Relaxed surfaces of FeSb7K8S16 (C2)

Miller indices refer to the conventional cell with roughly a = 8.7 Å, b = 9.0 Å, c = 27.1 Å, beta = 121.6°. A slab's termination, or an adsorbate's site, needn't be the most stable one. Unless it was free, the lattice is the bulk crystal's, which may come from another functional.

A (111) slab (4 Fe, 32 K, 64 S and 28 Sb atoms), relaxed in r2SCAN+rVV10 with the first 66 atoms held:
128
Lattice="12.5157 0 0 -2.6627 28.3975 0 0 0 27.9908" pbc="T T F"
Sb 3.524 2.292 11.513
Sb 9.782 2.292 11.513
S -1.96 22.62 11.728
S 4.297 22.62 11.728
Sb 0.703 26.901 11.873
Sb 6.961 26.901 11.873
K -0.572 12.761 12.078
K 5.686 12.761 12.078
S -1.681 26.591 12.113
S 4.577 26.591 12.113
S 2.581 12.471 12.418
S 8.839 12.471 12.418
K 1.14 22.974 12.388
K 7.398 22.974 12.388
S 2.201 8.816 12.688
S 8.459 8.816 12.688
Sb -0.228 8.523 12.806
Sb 6.03 8.523 12.806
K 1.216 19.097 12.875
K 7.474 19.097 12.875
Sb -0.238 4.703 13.149
Sb 6.02 4.703 13.149
S 3.605 4.409 13.298
S 9.863 4.409 13.298
S 3.314 0.741 13.398
S 9.571 0.741 13.398
S 4.337 19.049 13.364
S 10.595 19.049 13.364
K 0.189 0.656 13.863
K 6.447 0.656 13.863
Sb 2.149 14.917 13.944
Sb 8.407 14.917 13.944
S 4.565 15.475 14.161
S 10.823 15.475 14.161
Sb 2.26 10.991 14.3
Sb 8.517 10.991 14.3
S -0.173 10.714 14.453
S 6.085 10.714 14.453
K -2.057 24.752 14.627
K 4.201 24.752 14.627
S -0.436 7.003 14.7
S 5.822 7.003 14.7
Fe 3.918 17.564 15.027
Fe 10.176 17.564 15.027
S 0.668 21.223 15.022
S 6.926 21.223 15.022
K 2.7 6.84 15.115
K 8.958 6.84 15.115
S 1.074 24.797 15.062
S 7.332 24.797 15.062
Sb -1.726 20.865 15.19
Sb 4.531 20.865 15.19
S 1.711 17.092 15.267
S 7.969 17.092 15.267
S 1.858 13.367 15.788
S 8.116 13.367 15.788
K 3.263 2.717 15.937
K 9.52 2.717 15.937
K 4.966 13.134 16.289
K 11.224 13.134 16.289
S 0.14 2.601 16.362
S 6.398 2.601 16.362
S 3.422 27.325 16.476
S 9.68 27.325 16.476
Sb 1.002 27.06 16.609
Sb 7.26 27.06 16.609
K 0.915 22.621 7.775
K 7.173 22.621 7.775
S 4.08 22.714 8.24
S 10.338 22.714 8.24
Sb 2.106 18.554 9.023
Sb 8.363 18.554 9.023
S -1.756 19.193 9.265
S 4.502 19.193 9.265
K 0.447 0.067 9.669
K 6.704 0.067 9.669
Fe 3.753 21.237 9.93
Fe 10.01 21.237 9.93
S 0.482 24.849 9.873
S 6.739 24.849 9.873
S 3.58 0.045 9.985
S 9.837 0.045 9.985
S 1.509 20.701 10.137
S 7.767 20.701 10.137
Sb -1.894 24.507 10.104
Sb 4.364 24.507 10.104
S 1.793 16.892 10.674
S 8.051 16.892 10.674
K 3.088 6.377 10.921
K 9.345 6.377 10.921
K -1.382 16.836 11.24
K 4.876 16.836 11.24
S 5.927 2.608 11.349
S 12.185 2.608 11.349
S -0.033 6.237 11.27
S 6.225 6.237 11.27
S 4.442 18.978 16.809
S 10.7 18.978 16.809
Sb 0.822 23.292 16.986
Sb 7.08 23.292 16.986
K -0.442 8.985 17.162
K 5.816 8.985 17.162
S -1.538 22.933 17.262
S 4.72 22.933 17.262
K 1.288 19.278 17.363
K 7.546 19.278 17.363
S 2.667 8.904 17.572
S 8.924 8.904 17.572
S 2.358 5.1 17.779
S 8.616 5.1 17.779
Sb -0.124 4.922 17.995
Sb 6.134 4.922 17.995
Sb 6.134 1.086 18.237
Sb 12.391 1.086 18.237
S 3.738 0.754 18.426
S 9.996 0.754 18.426
S 0.804 25.512 18.496
S 7.062 25.512 18.496
K -2.317 25.448 18.899
K 3.941 25.448 18.899
Sb 2.481 7.224 19.213
Sb 8.738 7.224 19.213
S 0.069 7.008 19.591
S 6.326 7.008 19.591
S -0.302 3.351 19.83
S 5.956 3.351 19.83
K 2.832 3.146 20.216
K 9.09 3.146 20.216

A (111) slab (4 Fe, 32 K, 64 S and 28 Sb atoms), relaxed in r2SCAN+rVV10 with the first 62 atoms held:
128
Lattice="12.5157 0 0 -2.6627 28.3975 0 0 0 27.9908" pbc="T T F"
K 0.915 22.621 6.525
K 7.173 22.621 6.525
S 4.08 22.714 6.99
S 10.338 22.714 6.99
Sb 2.106 18.554 7.773
Sb 8.363 18.554 7.773
S -1.756 19.193 8.015
S 4.502 19.193 8.015
K 0.447 0.067 8.419
K 6.704 0.067 8.419
S 0.482 24.849 8.623
S 6.739 24.849 8.623
S 3.58 0.045 8.735
S 9.837 0.045 8.735
Fe 3.753 21.237 8.68
Fe 10.01 21.237 8.68
S 1.509 20.701 8.887
S 7.767 20.701 8.887
Sb -1.894 24.507 8.854
Sb 4.364 24.507 8.854
S 1.793 16.892 9.424
S 8.051 16.892 9.424
K 3.088 6.377 9.671
K 9.345 6.377 9.671
S -0.033 6.237 10.02
S 6.225 6.237 10.02
K -1.382 16.836 9.99
K 4.876 16.836 9.99
S 5.927 2.608 10.099
S 12.185 2.608 10.099
Sb 3.524 2.292 10.263
Sb 9.782 2.292 10.263
S -1.96 22.62 10.478
S 4.297 22.62 10.478
Sb 0.703 26.901 10.623
Sb 6.961 26.901 10.623
K -0.572 12.761 10.828
K 5.686 12.761 10.828
S -1.681 26.591 10.863
S 4.577 26.591 10.863
K 1.14 22.974 11.138
K 7.398 22.974 11.138
S 2.581 12.471 11.168
S 8.839 12.471 11.168
S 2.201 8.816 11.438
S 8.459 8.816 11.438
Sb -0.228 8.523 11.556
Sb 6.03 8.523 11.556
K 1.216 19.097 11.625
K 7.474 19.097 11.625
Sb -0.238 4.703 11.899
Sb 6.02 4.703 11.899
S 3.605 4.409 12.048
S 9.863 4.409 12.048
S 3.314 0.741 12.148
S 9.571 0.741 12.148
S 4.337 19.049 12.114
S 10.595 19.049 12.114
K 0.189 0.656 12.613
K 6.447 0.656 12.613
Sb 2.149 14.917 12.694
Sb 8.407 14.917 12.694
S 4.585 15.463 12.836
S 10.843 15.463 12.836
Sb 2.275 11.031 13.075
Sb 8.533 11.031 13.075
S -0.166 10.768 13.237
S 6.092 10.768 13.237
K -2.071 24.703 13.399
K 4.187 24.703 13.399
S -0.459 7.003 13.452
S 5.799 7.003 13.452
Fe 3.941 17.539 13.74
Fe 10.199 17.539 13.74
S 0.682 21.221 13.772
S 6.94 21.221 13.772
S 1.049 24.81 13.836
S 7.307 24.81 13.836
K 2.683 6.901 13.894
K 8.941 6.901 13.894
S 1.758 17.069 14.036
S 8.016 17.069 14.036
Sb -1.696 20.82 13.985
Sb 4.562 20.82 13.985
S 1.975 13.415 14.589
S 8.233 13.415 14.589
K 3.347 2.648 14.674
K 9.605 2.648 14.674
K -1.153 13.284 14.995
K 5.105 13.284 14.995
S 0.224 2.587 15.125
S 6.482 2.587 15.125
S 3.428 27.301 15.218
S 9.686 27.301 15.218
Sb 1.01 27.067 15.413
Sb 7.268 27.067 15.413
S -1.744 18.899 15.557
S 4.514 18.899 15.557
Sb 0.833 23.296 15.755
Sb 7.091 23.296 15.755
K -0.426 9 15.934
K 5.831 9 15.934
K 1.355 19.282 16.112
K 7.613 19.282 16.112
S -1.52 22.913 16.054
S 4.738 22.913 16.054
S 2.686 8.916 16.359
S 8.944 8.916 16.359
S 2.432 5.095 16.523
S 8.69 5.095 16.523
Sb -0.046 4.899 16.751
Sb 6.212 4.899 16.751
Sb -0.043 1.068 16.997
Sb 6.215 1.068 16.997
S 3.817 0.75 17.22
S 10.075 0.75 17.22
S 0.822 25.501 17.286
S 7.08 25.501 17.286
K -2.301 25.444 17.667
K 3.957 25.444 17.667
Sb 2.523 7.216 17.979
Sb 8.781 7.216 17.979
S 0.113 6.978 18.351
S 6.371 6.978 18.351
S -0.199 3.316 18.585
S 6.059 3.316 18.585
K 2.934 3.175 18.981
K 9.191 3.175 18.981

A (111) slab with H added as an adsorbate (4 Fe, 1 H, 32 K, 64 S and 28 Sb atoms, net moment 0.7 μB), relaxed in r2SCAN+rVV10 with the first 62 atoms held:
129
Lattice="12.5157 0 0 -2.6627 28.3975 0 0 0 27.9908" pbc="T T F"
K 0.915 22.621 6.525
K 7.173 22.621 6.525
S 4.08 22.714 6.99
S 10.338 22.714 6.99
Sb 2.106 18.554 7.773
Sb 8.363 18.554 7.773
S -1.756 19.193 8.015
S 4.502 19.193 8.015
K 0.447 0.067 8.419
K 6.704 0.067 8.419
S 0.482 24.849 8.623
S 6.739 24.849 8.623
S 3.58 0.045 8.735
S 9.837 0.045 8.735
Fe 3.753 21.237 8.68
Fe 10.01 21.237 8.68
S 1.509 20.701 8.887
S 7.767 20.701 8.887
Sb -1.894 24.507 8.854
Sb 4.364 24.507 8.854
S 1.793 16.892 9.424
S 8.051 16.892 9.424
K 3.088 6.377 9.671
K 9.345 6.377 9.671
S -0.033 6.237 10.02
S 6.225 6.237 10.02
K -1.382 16.836 9.99
K 4.876 16.836 9.99
S 5.927 2.608 10.099
S 12.185 2.608 10.099
Sb 3.524 2.292 10.263
Sb 9.782 2.292 10.263
S -1.96 22.62 10.478
S 4.297 22.62 10.478
Sb 0.703 26.901 10.623
Sb 6.961 26.901 10.623
K -0.572 12.761 10.828
K 5.686 12.761 10.828
S -1.681 26.591 10.863
S 4.577 26.591 10.863
K 1.14 22.974 11.138
K 7.398 22.974 11.138
S 2.581 12.471 11.168
S 8.839 12.471 11.168
S 2.201 8.816 11.438
S 8.459 8.816 11.438
Sb -0.228 8.523 11.556
Sb 6.03 8.523 11.556
K 1.216 19.097 11.625
K 7.474 19.097 11.625
Sb -0.238 4.703 11.899
Sb 6.02 4.703 11.899
S 3.605 4.409 12.048
S 9.863 4.409 12.048
S 3.314 0.741 12.148
S 9.571 0.741 12.148
S 4.337 19.049 12.114
S 10.595 19.049 12.114
K 0.189 0.656 12.613
K 6.447 0.656 12.613
Sb 2.149 14.917 12.694
Sb 8.407 14.917 12.694
S 10.843 15.408 12.781
S 4.579 15.462 12.823
Sb 2.28 11.043 13.081
Sb 8.537 11.063 13.088
S -0.163 10.768 13.237
S 6.087 10.768 13.235
K -2.073 24.705 13.382
K 4.217 24.712 13.375
S -0.451 6.997 13.46
S 5.805 6.993 13.46
Fe 10.132 17.417 13.774
Fe 3.933 17.514 13.76
S 6.884 21.24 13.788
S 1.051 24.82 13.825
K 2.694 6.931 13.881
K 8.948 6.935 13.881
Sb -1.746 20.684 13.885
Sb 4.5 20.778 13.937
S 0.667 21.266 13.853
S 7.332 24.788 13.867
S 1.745 17.054 14.04
S 7.923 16.979 14.093
S 1.996 13.405 14.591
S 8.254 13.374 14.584
K 3.357 2.662 14.663
K 9.613 2.65 14.66
K -1.135 13.317 14.983
K 5.138 13.314 14.986
S 0.233 2.621 15.116
S 6.493 2.596 15.128
S 3.459 27.328 15.232
S 9.711 27.323 15.17
Sb 7.312 27.023 15.42
S 10.729 18.912 15.549
Sb 1.061 27.115 15.521
S 4.462 18.92 15.568
Sb 1.068 23.282 15.656
Sb 7.024 23.253 15.767
K -0.414 9.032 15.918
K 5.849 9.03 15.911
K 1.29 19.18 16.125
K 7.574 19.21 16.083
S 4.665 23.036 16.079
S -1.381 22.952 16.307
S 2.704 8.936 16.378
S 8.962 8.927 16.39
S 2.442 5.121 16.507
S 8.694 5.112 16.507
Sb -0.032 4.944 16.732
Sb 6.221 4.93 16.739
Sb -0.048 1.139 17.006
Sb 6.266 1.11 17.015
S 10.085 0.785 17.224
S 3.853 0.773 17.25
S 0.967 25.472 17.334
S 7.221 25.493 17.323
H -1.027 23.258 17.571
K 4.112 25.584 17.735
K -2.2 25.857 17.745
Sb 2.542 7.233 17.982
Sb 8.792 7.219 17.987
S 0.126 6.996 18.349
S 6.372 6.989 18.342
S -0.171 3.348 18.574
S 6.079 3.338 18.582
K 2.959 3.241 18.982
K 9.219 3.223 18.977

A (111) slab with H added as an adsorbate (4 Fe, 1 H, 32 K, 64 S and 28 Sb atoms, net moment 1 μB), relaxed in r2SCAN+rVV10 with the first 62 atoms held:
129
Lattice="12.5157 0 0 -2.6627 28.3975 0 0 0 27.9908" pbc="T T F"
K 0.915 22.621 6.525
K 7.173 22.621 6.525
S 4.08 22.714 6.99
S 10.338 22.714 6.99
Sb 2.106 18.554 7.773
Sb 8.363 18.554 7.773
S -1.756 19.193 8.015
S 4.502 19.193 8.015
K 0.447 0.067 8.419
K 6.704 0.067 8.419
S 0.482 24.849 8.623
S 6.739 24.849 8.623
S 3.58 0.045 8.735
S 9.837 0.045 8.735
Fe 3.753 21.237 8.68
Fe 10.01 21.237 8.68
S 1.509 20.701 8.887
S 7.767 20.701 8.887
Sb -1.894 24.507 8.854
Sb 4.364 24.507 8.854
S 1.793 16.892 9.424
S 8.051 16.892 9.424
K 3.088 6.377 9.671
K 9.345 6.377 9.671
S -0.033 6.237 10.02
S 6.225 6.237 10.02
K -1.382 16.836 9.99
K 4.876 16.836 9.99
S 5.927 2.608 10.099
S 12.185 2.608 10.099
Sb 3.524 2.292 10.263
Sb 9.782 2.292 10.263
S -1.96 22.62 10.478
S 4.297 22.62 10.478
Sb 0.703 26.901 10.623
Sb 6.961 26.901 10.623
K -0.572 12.761 10.828
K 5.686 12.761 10.828
S -1.681 26.591 10.863
S 4.577 26.591 10.863
K 1.14 22.974 11.138
K 7.398 22.974 11.138
S 2.581 12.471 11.168
S 8.839 12.471 11.168
S 2.201 8.816 11.438
S 8.459 8.816 11.438
Sb -0.228 8.523 11.556
Sb 6.03 8.523 11.556
K 1.216 19.097 11.625
K 7.474 19.097 11.625
Sb -0.238 4.703 11.899
Sb 6.02 4.703 11.899
S 3.605 4.409 12.048
S 9.863 4.409 12.048
S 3.314 0.741 12.148
S 9.571 0.741 12.148
S 4.337 19.049 12.114
S 10.595 19.049 12.114
K 0.189 0.656 12.613
K 6.447 0.656 12.613
Sb 2.149 14.917 12.694
Sb 8.407 14.917 12.694
S 10.838 15.441 12.809
S 4.58 15.468 12.834
Sb 2.278 11.038 13.079
Sb 8.54 11.057 13.083
S -0.164 10.77 13.241
S 6.091 10.764 13.242
K -2.076 24.667 13.389
K 4.197 24.702 13.396
S -0.446 7.003 13.458
S 5.815 6.991 13.455
Fe 3.939 17.539 13.746
Fe 10.164 17.499 13.759
S 6.919 21.219 13.773
S 0.644 21.289 13.783
S 7.308 24.783 13.818
K 2.697 6.906 13.885
K 8.974 6.916 13.896
Sb -1.757 20.785 13.918
S 1.062 24.878 13.891
S 1.756 17.068 14.033
Sb 4.534 20.823 13.967
S 7.968 17.004 14.081
S 1.987 13.41 14.591
S 8.245 13.378 14.583
K 3.166 2.628 14.651
K 9.514 2.65 14.659
K -1.142 13.32 14.988
K 5.123 13.306 14.994
S 0.085 2.627 15.084
S 6.301 2.678 15.188
S 9.693 27.292 15.207
S 3.369 27.432 15.307
Sb 0.919 27.033 15.437
Sb 7.282 27.035 15.371
S 10.734 18.938 15.548
S 4.475 18.92 15.559
Sb 7.082 23.264 15.737
Sb 0.769 23.263 15.769
K -0.318 9.024 15.928
K 5.902 8.987 15.874
S 4.723 22.919 16.037
K 7.592 19.243 16.1
K 1.298 19.277 16.087
S -1.565 22.991 16.089
S 2.802 8.886 16.371
S 2.414 5.086 16.482
S 8.683 5.077 16.542
S 9.052 8.839 16.461
Sb 6.132 4.801 16.62
Sb -0.139 5 16.756
Sb 12.387 1.141 16.974
Sb 6.041 1.042 17.052
S 9.996 0.746 17.176
S 3.68 0.844 17.292
S 0.819 25.547 17.337
S 7.07 25.5 17.261
K 3.957 25.399 17.662
K -2.318 25.51 17.704
Sb 2.638 7.138 17.941
Sb 9.082 7.082 17.996
S 0.18 6.998 18.357
S 6.545 7.295 18.544
S -0.288 3.364 18.559
S 5.982 3.53 18.648
K 9.122 3.091 18.958
K 2.846 3.305 19.016
H 6.413 6.202 19.323

A (111) slab with H added as an adsorbate (4 Fe, 1 H, 32 K, 64 S and 28 Sb atoms, net moment 1 μB), relaxed in r2SCAN+rVV10 with the first 62 atoms held:
129
Lattice="12.5157 0 0 -2.6627 28.3975 0 0 0 27.9908" pbc="T T F"
K 0.915 22.621 6.525
K 7.173 22.621 6.525
S 4.08 22.714 6.99
S 10.338 22.714 6.99
Sb 2.106 18.554 7.773
Sb 8.363 18.554 7.773
S -1.756 19.193 8.015
S 4.502 19.193 8.015
K 0.447 0.067 8.419
K 6.704 0.067 8.419
S 0.482 24.849 8.623
S 6.739 24.849 8.623
S 3.58 0.045 8.735
S 9.837 0.045 8.735
Fe 3.753 21.237 8.68
Fe 10.01 21.237 8.68
S 1.509 20.701 8.887
S 7.767 20.701 8.887
Sb -1.894 24.507 8.854
Sb 4.364 24.507 8.854
S 1.793 16.892 9.424
S 8.051 16.892 9.424
K 3.088 6.377 9.671
K 9.345 6.377 9.671
S -0.033 6.237 10.02
S 6.225 6.237 10.02
K -1.382 16.836 9.99
K 4.876 16.836 9.99
S 5.927 2.608 10.099
S 12.185 2.608 10.099
Sb 3.524 2.292 10.263
Sb 9.782 2.292 10.263
S -1.96 22.62 10.478
S 4.297 22.62 10.478
Sb 0.703 26.901 10.623
Sb 6.961 26.901 10.623
K -0.572 12.761 10.828
K 5.686 12.761 10.828
S -1.681 26.591 10.863
S 4.577 26.591 10.863
K 1.14 22.974 11.138
K 7.398 22.974 11.138
S 2.581 12.471 11.168
S 8.839 12.471 11.168
S 2.201 8.816 11.438
S 8.459 8.816 11.438
Sb -0.228 8.523 11.556
Sb 6.03 8.523 11.556
K 1.216 19.097 11.625
K 7.474 19.097 11.625
Sb -0.238 4.703 11.899
Sb 6.02 4.703 11.899
S 3.605 4.409 12.048
S 9.863 4.409 12.048
S 3.314 0.741 12.148
S 9.571 0.741 12.148
S 4.337 19.049 12.114
S 10.595 19.049 12.114
K 0.189 0.656 12.613
K 6.447 0.656 12.613
Sb 2.149 14.917 12.694
Sb 8.407 14.917 12.694
S 4.581 15.473 12.842
S 10.829 15.485 12.757
Sb 2.271 11.03 13.075
Sb 8.537 11.03 13.079
S -0.17 10.783 13.237
S 6.095 10.775 13.238
K -2.1 24.723 13.393
K 4.16 24.712 13.397
S -0.461 7.008 13.455
S 5.796 7.005 13.453
Fe 3.927 17.548 13.743
S 0.644 21.263 13.725
Fe 10.276 17.517 13.814
Sb -1.747 20.902 13.849
S 6.923 21.227 13.764
S 1.019 24.833 13.827
S 7.279 24.822 13.83
K 2.68 6.905 13.893
K 8.938 6.906 13.893
S 1.744 17.074 14.036
Sb 4.545 20.836 13.975
S 8.079 17.049 14.072
S 1.986 13.42 14.592
S 8.259 13.409 14.587
K 3.34 2.647 14.676
K 9.597 2.65 14.675
H -1.436 16.798 14.9
K 5.121 13.291 14.994
K -1.132 13.37 14.981
S 0.216 2.586 15.123
S 6.473 2.586 15.127
S 3.404 27.307 15.219
S 9.662 27.307 15.218
Sb 0.986 27.076 15.413
Sb 7.244 27.08 15.414
S 10.703 19.046 15.493
S 4.475 18.921 15.556
Sb 0.791 23.303 15.733
Sb 7.073 23.308 15.748
K -0.444 9.027 15.926
K 5.816 9.01 15.927
S -1.561 22.922 16.03
S 4.72 22.912 16.044
K 1.31 19.329 16.066
K 7.559 19.282 16.094
S 2.671 8.925 16.356
S 8.927 8.924 16.358
S 2.417 5.103 16.518
S 8.676 5.102 16.519
Sb -0.062 4.903 16.74
Sb 6.197 4.901 16.744
Sb -0.056 1.07 16.997
Sb 6.199 1.069 17.001
S 3.802 0.76 17.228
S 10.06 0.758 17.223
S 0.794 25.503 17.279
S 7.053 25.508 17.283
K -2.325 25.446 17.66
K 3.928 25.44 17.657
Sb 2.5 7.223 17.972
Sb 8.76 7.222 17.975
S 0.088 6.989 18.333
S 6.349 6.986 18.34
S -0.212 3.326 18.58
S 6.047 3.326 18.584
K 2.922 3.19 18.982
K 9.179 3.187 18.981

A (111) slab with H added as an adsorbate (4 Fe, 1 H, 32 K, 64 S and 28 Sb atoms, net moment 1 μB), relaxed in r2SCAN+rVV10 with the first 66 atoms held:
129
Lattice="12.5157 0 0 -2.6627 28.3975 0 0 0 27.9908" pbc="T T F"
K 2.832 3.146 6.525
K 9.09 3.146 6.525
S -0.302 3.351 6.911
S 5.956 3.351 6.911
S 0.069 7.008 7.15
S 6.326 7.008 7.15
Sb 2.481 7.224 7.528
Sb 8.738 7.224 7.528
K -2.317 25.448 7.841
K 3.941 25.448 7.841
S 0.804 25.512 8.245
S 7.062 25.512 8.245
S 3.738 0.754 8.315
S 9.996 0.754 8.315
Sb 6.134 1.086 8.503
Sb 12.391 1.086 8.503
Sb -0.124 4.922 8.746
Sb 6.134 4.922 8.746
S 2.358 5.1 8.962
S 8.616 5.1 8.962
S 2.667 8.904 9.169
S 8.924 8.904 9.169
K 1.288 19.278 9.378
K 7.546 19.278 9.378
S -1.538 22.933 9.478
S 4.72 22.933 9.478
K -0.442 8.985 9.579
K 5.816 8.985 9.579
Sb 0.822 23.292 9.755
Sb 7.08 23.292 9.755
S 4.442 18.978 9.931
S 10.7 18.978 9.931
Sb 1.002 27.06 10.132
Sb 7.26 27.06 10.132
S 3.422 27.325 10.265
S 9.68 27.325 10.265
S 0.14 2.601 10.379
S 6.398 2.601 10.379
K 4.966 13.134 10.452
K 11.224 13.134 10.452
K 3.263 2.717 10.804
K 9.52 2.717 10.804
S 1.858 13.367 10.953
S 8.116 13.367 10.953
S 1.711 17.092 11.474
S 7.969 17.092 11.474
K 2.7 6.84 11.625
K 8.958 6.84 11.625
Sb -1.726 20.865 11.55
Sb 4.531 20.865 11.55
Fe 3.918 17.564 11.714
Fe 10.176 17.564 11.714
S 0.668 21.223 11.719
S 6.926 21.223 11.719
S 1.074 24.797 11.679
S 7.332 24.797 11.679
S -0.436 7.003 12.041
S 5.822 7.003 12.041
K -2.057 24.752 12.114
K 4.201 24.752 12.114
S -0.173 10.714 12.288
S 6.085 10.714 12.288
Sb 2.26 10.991 12.44
Sb 8.517 10.991 12.44
S 4.565 15.475 12.58
S 10.823 15.475 12.58
Sb 2.141 14.908 12.79
Sb 8.399 14.914 12.789
K 0.189 0.735 12.861
K 6.476 0.718 12.866
S 3.331 0.638 13.378
S 9.617 0.627 13.361
S 9.829 4.397 13.441
S 4.327 19.066 13.373
S 10.591 19.067 13.365
S 3.581 4.38 13.455
Sb -0.277 4.699 13.627
Sb 6.001 4.7 13.636
Sb -0.206 8.504 13.95
Sb 6.052 8.51 13.947
K 1.211 19 13.868
K 7.491 19.045 13.904
S 2.198 8.82 14.085
S 8.454 8.818 14.087
S 8.837 12.447 14.338
S 2.58 12.452 14.337
K 0.865 22.975 14.339
K 7.073 23.049 14.374
K 5.703 12.841 14.519
K -0.558 12.861 14.515
S -1.733 26.68 14.643
S 4.474 26.666 14.621
S 10.248 22.79 14.83
S 3.967 22.754 15.004
Sb 6.845 26.808 15.023
Sb 0.713 26.854 15.007
Sb 3.52 2.248 15.223
Sb 9.774 2.202 15.221
S 5.909 2.584 15.425
S 12.165 2.589 15.423
S -0.056 6.226 15.502
S 6.199 6.225 15.508
K 4.806 16.938 15.605
K -1.513 17.008 15.655
K 3.065 6.381 15.834
K 9.326 6.364 15.833
S 1.696 16.894 16.164
S 7.957 17.014 16.25
Sb -2.161 24.696 16.296
S 1.254 20.69 16.51
S 7.472 20.818 16.487
Sb 3.991 24.615 16.647
S 3.562 0.014 16.848
S 9.81 0.026 16.835
Fe 3.437 21.347 16.787
Fe 9.647 21.581 16.789
S 0.178 24.82 16.88
S 6.366 24.879 17.023
K 0.423 0.139 17.172
K 6.694 0.071 17.154
S 4.285 19.365 17.511
S 10.589 19.55 17.453
Sb 1.911 18.629 17.749
Sb 8.244 18.825 17.769
S 3.546 22.859 18.479
K 0.357 22.41 18.906
K 6.551 22.325 18.98
S 9.732 22.567 18.966
H 9.467 23.889 18.957

A (111) slab (4 Fe, 32 K, 64 S and 28 Sb atoms), relaxed in r2SCAN+rVV10 with the first 66 atoms held:
128
Lattice="12.5157 0 0 -2.6627 28.3975 0 0 0 27.9908" pbc="T T F"
K 2.832 3.146 6.525
K 9.09 3.146 6.525
S -0.302 3.351 6.911
S 5.956 3.351 6.911
S 0.069 7.008 7.15
S 6.326 7.008 7.15
Sb 2.481 7.224 7.528
Sb 8.738 7.224 7.528
K -2.317 25.448 7.841
K 3.941 25.448 7.841
S 0.804 25.512 8.245
S 7.062 25.512 8.245
S 3.738 0.754 8.315
S 9.996 0.754 8.315
Sb 6.134 1.086 8.503
Sb 12.391 1.086 8.503
Sb -0.124 4.922 8.746
Sb 6.134 4.922 8.746
S 2.358 5.1 8.962
S 8.616 5.1 8.962
S 2.667 8.904 9.169
S 8.924 8.904 9.169
K 1.288 19.278 9.378
K 7.546 19.278 9.378
S -1.538 22.933 9.478
S 4.72 22.933 9.478
K -0.442 8.985 9.579
K 5.816 8.985 9.579
Sb 0.822 23.292 9.755
Sb 7.08 23.292 9.755
S 4.442 18.978 9.931
S 10.7 18.978 9.931
Sb 1.002 27.06 10.132
Sb 7.26 27.06 10.132
S 3.422 27.325 10.265
S 9.68 27.325 10.265
S 0.14 2.601 10.379
S 6.398 2.601 10.379
K 4.966 13.134 10.452
K 11.224 13.134 10.452
K 3.263 2.717 10.804
K 9.52 2.717 10.804
S 1.858 13.367 10.953
S 8.116 13.367 10.953
S 1.711 17.092 11.474
S 7.969 17.092 11.474
K 2.7 6.84 11.625
K 8.958 6.84 11.625
Sb -1.726 20.865 11.55
Sb 4.531 20.865 11.55
Fe 3.918 17.564 11.714
Fe 10.176 17.564 11.714
S 0.668 21.223 11.719
S 6.926 21.223 11.719
S 1.074 24.797 11.679
S 7.332 24.797 11.679
S -0.436 7.003 12.041
S 5.822 7.003 12.041
K -2.057 24.752 12.114
K 4.201 24.752 12.114
S -0.173 10.714 12.288
S 6.085 10.714 12.288
Sb 2.26 10.991 12.44
Sb 8.517 10.991 12.44
S 4.565 15.475 12.58
S 10.823 15.475 12.58
Sb 2.139 14.903 12.79
Sb 8.396 14.903 12.791
K 0.199 0.71 12.876
K 6.458 0.711 12.876
S 3.337 0.666 13.341
S 9.595 0.668 13.34
S 3.576 4.406 13.434
S 9.835 4.406 13.434
S 4.322 19.066 13.377
S 10.58 19.066 13.377
Sb -0.269 4.688 13.633
Sb 5.987 4.688 13.634
K 1.21 19.035 13.886
K 7.468 19.034 13.885
Sb -0.204 8.493 13.955
Sb 6.054 8.493 13.954
S 2.2 8.826 14.088
S 8.458 8.826 14.088
S 2.581 12.46 14.336
S 8.839 12.46 14.336
K 0.898 23.019 14.378
K 7.154 23.018 14.377
K -0.554 12.811 14.525
K 5.704 12.812 14.526
S -1.762 26.633 14.615
S 4.496 26.634 14.615
Sb 0.622 26.851 14.946
Sb 6.879 26.853 14.946
S 4.035 22.708 15.011
S 10.293 22.707 15.006
Sb 3.495 2.229 15.219
Sb 9.756 2.23 15.218
S 5.888 2.599 15.429
S 12.149 2.6 15.427
S -0.052 6.229 15.503
S 6.205 6.229 15.503
K -1.506 16.865 15.546
K 4.752 16.866 15.545
K 3.071 6.365 15.826
K 9.328 6.364 15.827
S 1.667 16.895 16.144
S 7.926 16.894 16.144
S 1.306 20.709 16.595
S 7.565 20.709 16.591
Sb -2.141 24.586 16.633
Sb 4.117 24.588 16.635
S 3.522 0.036 16.798
S 9.78 0.038 16.799
Fe 3.526 21.313 16.81
Fe 9.786 21.309 16.804
S 0.235 24.871 16.94
S 6.494 24.873 16.939
K 0.392 0.068 17.107
K 6.65 0.068 17.106
S 4.335 19.287 17.466
S 10.594 19.284 17.468
Sb 1.958 18.598 17.754
Sb 8.216 18.599 17.753
S 3.796 22.797 18.497
S 10.056 22.794 18.492
K 0.628 22.574 18.975
K 6.886 22.574 18.971
